Relaxed crystal structures

KLaO (P4/nmm), relaxed in r2SCAN:
{"group": "P4/nmm", "origin": 2, "cell": {"a": 4.205, "c": 13.905}, "sites": [["K", "2c", 0.25, 0.25, 0.3517], ["La", "2c", 0.25, 0.25, 0.9187], ["O", "2a", 0.75, 0.25, 0]]}

KAcO (P4/nmm), relaxed in r2SCAN:
{"group": "P4/nmm", "origin": 2, "cell": {"a": 4.321, "c": 14.126}, "sites": [["K", "2c", 0.25, 0.25, 0.357], ["Ac", "2c", 0.25, 0.25, 0.9136], ["O", "2a", 0.75, 0.25, 0]]}

NpOTe (P4/nmm), relaxed in r2SCAN:
{"group": "P4/nmm", "origin": 2, "cell": {"a": 3.905, "c": 9.009}, "sites": [["Te", "2c", 0.25, 0.25, 0.326], ["Np", "2c", 0.25, 0.25, 0.8593], ["O", "2a", 0.75, 0.25, 0]]}

PaOTe (P4/nmm), relaxed in r2SCAN:
{"group": "P4/nmm", "origin": 2, "cell": {"a": 3.929, "c": 9.059}, "sites": [["Te", "2c", 0.25, 0.25, 0.3259], ["Pa", "2c", 0.25, 0.25, 0.8539], ["O", "2a", 0.75, 0.25, 0]]}

PuOTe (P4/nmm), relaxed in r2SCAN:
{"group": "P4/nmm", "origin": 2, "cell": {"a": 4.007, "c": 7.604}, "sites": [["Te", "2c", 0.25, 0.25, 0.3687], ["Pu", "2c", 0.25, 0.25, 0.8397], ["O", "2a", 0.75, 0.25, 0]]}
